Relaxed structures from a DFT study of an adlayer of cod on Ir(111)

They can include metastable forms and reference structures, such as a clean host or a free molecule. Learned potentials proposed many of the starting structures, and made any amorphous part.

A slab (C64H96Ir150), relaxed in rev-vdW-DF2 with the first 100 atoms held:
310
Lattice="13.643 0 0 -6.8215 11.8152 0 0 0 32.5" pbc="T T F"
Ir 1.364 0.788 6
Ir 4.093 0.788 6
Ir 6.821 0.788 6
Ir 9.55 0.788 6
Ir 12.279 0.788 6
Ir 0 3.151 6
Ir 2.729 3.151 6
Ir 5.457 3.151 6
Ir 8.186 3.151 6
Ir 10.914 3.151 6
Ir -1.364 5.514 6
Ir 1.364 5.514 6
Ir 4.093 5.514 6
Ir 6.822 5.514 6
Ir 9.55 5.514 6
Ir -2.729 7.877 6
Ir 0 7.877 6
Ir 2.729 7.877 6
Ir 5.457 7.877 6
Ir 8.186 7.877 6
Ir -4.093 10.24 6
Ir -1.364 10.24 6
Ir 1.364 10.24 6
Ir 4.093 10.24 6
Ir 6.822 10.24 6
Ir 0 0 8.228
Ir 2.729 0 8.228
Ir 5.457 0 8.228
Ir 8.186 0 8.228
Ir 10.914 0 8.228
Ir -1.364 2.363 8.228
Ir 1.364 2.363 8.228
Ir 4.093 2.363 8.228
Ir 6.822 2.363 8.228
Ir 9.55 2.363 8.228
Ir -2.729 4.726 8.228
Ir 0 4.726 8.228
Ir 2.729 4.726 8.228
Ir 5.457 4.726 8.228
Ir 8.186 4.726 8.228
Ir -4.093 7.089 8.228
Ir -1.364 7.089 8.228
Ir 1.364 7.089 8.228
Ir 4.093 7.089 8.228
Ir 6.821 7.089 8.228
Ir -5.457 9.452 8.228
Ir -2.729 9.452 8.228
Ir 0 9.452 8.228
Ir 2.729 9.452 8.228
Ir 5.457 9.452 8.228
Ir 0 1.575 10.456
Ir 2.729 1.575 10.456
Ir 5.457 1.575 10.456
Ir 8.186 1.575 10.456
Ir 10.914 1.575 10.456
Ir -1.364 3.938 10.456
Ir 1.364 3.938 10.456
Ir 4.093 3.938 10.456
Ir 6.822 3.938 10.456
Ir 9.55 3.938 10.456
Ir -2.729 6.301 10.456
Ir 0 6.301 10.456
Ir 2.729 6.301 10.456
Ir 5.457 6.301 10.456
Ir 8.186 6.301 10.456
Ir -4.093 8.665 10.456
Ir -1.364 8.665 10.456
Ir 1.364 8.665 10.456
Ir 4.093 8.665 10.456
Ir 6.821 8.665 10.456
Ir -5.457 11.027 10.456
Ir -2.729 11.027 10.456
Ir 0 11.027 10.456
Ir 2.729 11.027 10.456
Ir 5.457 11.027 10.456
Ir 1.364 0.788 12.684
Ir 4.093 0.788 12.684
Ir 6.821 0.788 12.684
Ir 9.55 0.788 12.684
Ir 12.279 0.788 12.684
Ir 0 3.151 12.684
Ir 2.729 3.151 12.684
Ir 5.457 3.151 12.684
Ir 8.186 3.151 12.684
Ir 10.914 3.151 12.684
Ir -1.364 5.514 12.684
Ir 1.364 5.514 12.684
Ir 4.093 5.514 12.684
Ir 6.822 5.514 12.684
Ir 9.55 5.514 12.684
Ir -2.729 7.877 12.684
Ir 0 7.877 12.684
Ir 2.729 7.877 12.684
Ir 5.457 7.877 12.684
Ir 8.186 7.877 12.684
Ir -4.093 10.24 12.684
Ir -1.364 10.24 12.684
Ir 1.364 10.24 12.684
Ir 4.093 10.24 12.684
Ir 6.822 10.24 12.684
Ir 5.452 0.015 14.875
Ir 8.196 0.02 14.888
Ir 10.923 0.018 14.916
Ir 1.358 2.385 14.905
Ir 4.088 2.377 14.891
Ir 6.829 2.361 14.899
Ir 9.547 2.373 14.944
Ir 12.272 2.36 14.935
Ir 0 4.748 14.914
Ir 2.725 4.714 14.895
Ir 5.456 4.713 14.887
Ir 8.204 4.731 14.927
Ir 10.9 4.732 14.946
Ir 1.347 7.09 14.903
Ir 4.099 7.098 14.879
Ir 6.838 7.092 14.916
Ir 9.563 7.063 14.939
Ir -2.735 9.431 14.88
Ir 8.177 9.447 14.945
Ir 0.022 9.459 14.893
Ir 2.749 9.46 14.895
Ir -4.096 11.803 14.913
Ir 6.812 11.796 14.883
Ir -1.373 7.084 14.952
Ir 5.474 9.442 14.951
Ir 2.731 1.576 17.02
Ir 6.811 3.927 17.04
Ir -1.318 3.953 17.044
Ir 5.409 6.244 17.015
Ir 2.734 6.278 17.012
Ir -2.783 11.037 17.04
Ir 0.034 11.025 17.009
Ir 2.742 11.085 17.038
Ir -0.012 1.576 17.069
Ir 5.434 1.556 17.131
Ir -4.06 8.634 17.105
Ir 4.121 8.59 17.128
Ir 1.442 8.681 17.117
Ir -1.337 8.751 17.082
Ir 10.888 1.619 17.227
Ir 4.104 3.895 17.225
Ir 1.39 3.962 17.212
Ir -0.017 6.33 17.236
Ir 8.158 6.299 17.167
Ir 6.869 8.657 17.215
Ir 5.421 11.015 17.154
Ir -5.496 11.083 17.193
Ir 8.134 1.558 17.271
Ir 9.495 3.911 17.256
Ir -2.71 6.22 17.326
H 0.092 1.218 18.841
H -2.51 10.663 18.849
H -0.564 11.619 18.827
C -2.072 9.564 18.927
C 0.454 0.09 19.006
C 5.987 0.899 19.048
H 5.849 7.617 19.085
C -3.253 8.71 19.06
C 2.346 8.711 19.082
C 2.113 4.133 19.237
C 7.637 6.602 19.211
H -2.924 7.689 19.206
H -0.889 7.775 19.19
C 3.765 8.344 19.216
C 6.051 11.082 19.21
C 7.3 1.543 19.283
C 10.673 2.215 19.289
H 3.326 2.408 19.262
H -1.095 3.129 19.298
C 3.454 3.506 19.256
H 10.667 4.307 19.335
H 7.071 4.525 19.302
H 5.751 5.628 19.35
C -0.612 6.734 19.298
C 6.873 7.882 19.336
H 6.404 10.06 19.282
C 9.948 3.504 19.354
H 2.251 5.209 19.367
H 1.736 7.868 19.365
H 7.105 2.594 19.51
H 4.381 9.172 19.549
H -5.039 9.659 19.545
H 1.146 10.4 19.459
H -1.583 4.928 19.608
C -1.847 5.985 19.589
H 2.851 10.675 19.572
H 3.457 6.298 19.65
H 8.618 6.61 19.702
H -0.128 9.26 19.67
H 2.035 1.221 19.843
H 10.087 1.427 19.756
C 6.761 5.491 19.753
C 2.062 9.96 19.835
H 11.004 0.084 19.854
H 8.927 0.344 19.923
H 4.114 0.354 19.894
H 0.748 2.663 19.866
H 1.38 6.294 19.936
H -4.572 11.345 19.945
H 12.601 1.553 20.023
C 11.992 2.446 19.972
H 5.404 3.643 20.042
C 1.503 0.294 20.102
C 3.94 7.157 20.13
C -4.274 9.084 20.074
C -1.052 9.676 20.074
C 5.001 0.916 20.212
C 1.113 3.625 20.235
H 0.256 4.294 20.178
H -0.824 10.724 20.207
H 4.669 1.939 20.257
H 8.703 4.788 20.27
H 4.983 6.893 20.262
C 4.974 11.287 20.278
C 8.011 0.722 20.364
H 8.132 3.173 20.447
C 4.405 3.938 20.379
H 4.406 5.021 20.432
C 0.468 6.698 20.37
H 8.899 8.166 20.381
C 9.017 3.786 20.52
H 4.527 10.31 20.451
H 0.561 11.659 20.489
H 0.681 7.737 20.593
H 9.997 5.865 20.735
C 6.785 8.577 20.735
H 7.154 9.601 20.706
H -2.936 7.425 20.85
C -2.686 6.369 20.875
H 5.718 8.7 20.973
H -3.305 10.75 20.979
H -2.241 4.108 21.103
C -1.706 3.188 21.315
C 6.832 5.296 21.293
H -1.248 7.943 21.26
C -3.914 9.901 21.308
C 1.926 9.764 21.372
H -0.689 3.493 21.527
H 6.743 4.22 21.463
H 7.866 5.551 21.526
H 2.294 7.251 21.536
H 1.408 8.811 21.492
C -1.136 9.003 21.456
C 1.162 0.444 21.622
H 2.229 2.46 21.562
H -0.382 5.162 21.636
C 3.382 7.285 21.568
H -4.875 10.308 21.593
C 5.263 0.487 21.701
H 12.439 0.987 21.665
H 0.502 1.308 21.682
H 9.204 1.846 21.742
C 1.538 3.293 21.696
C 0.307 5.999 21.723
C 5.2 11.804 21.705
C 8.399 1.125 21.773
H 8.31 7.342 21.781
H -0.127 9.087 21.846
H 1.243 10.52 21.768
H -1.197 11.276 21.776
H 3.94 2.396 21.863
C 4.303 3.43 21.855
H 1.294 5.578 21.905
C 7.434 7.97 22.022
H 11.021 0.119 22.133
H 4.246 0.413 22.118
H 2.119 0.743 22.077
C 9.239 3.869 22.106
H 3.694 6.375 22.093
H 8.919 0.251 22.205
H 0.654 2.872 22.184
H 5.33 3.366 22.22
C 3.094 9.63 22.285
H 9.366 4.921 22.377
C 6.111 5.966 22.418
C -2.424 6.127 22.443
C 3.758 8.476 22.383
H 8.24 3.646 22.497
C 11.395 2.699 22.613
H 7.818 8.803 22.614
C -1.989 9.28 22.647
C -3.3 9.456 22.583
C 6.073 11.044 22.631
C -6.254 11.255 22.571
C 6.051 1.27 22.718
H -2.373 5.058 22.667
C 7.364 1.509 22.766
C 2.152 4.126 22.768
C 3.479 4.149 22.871
H -3.382 6.473 22.869
C 6.507 7.163 22.853
C 10.175 3.088 22.977
H 5.439 5.37 23.023
C -0.069 6.72 22.968
H 3.329 10.451 22.963
H 4.551 8.375 23.118
H 12.036 2.161 23.317
C -1.356 6.731 23.309
H -5.595 10.81 23.321
H 5.646 10.374 23.382
H -3.895 9.52 23.501
H 5.47 1.578 23.593
H 1.519 4.535 23.559
H 0.709 7.146 23.611
H -1.485 9.204 23.611
H 7.745 1.97 23.684
H 3.951 4.593 23.75
H 6.165 7.554 23.814
H 9.802 2.857 23.981
H -1.689 7.125 24.272
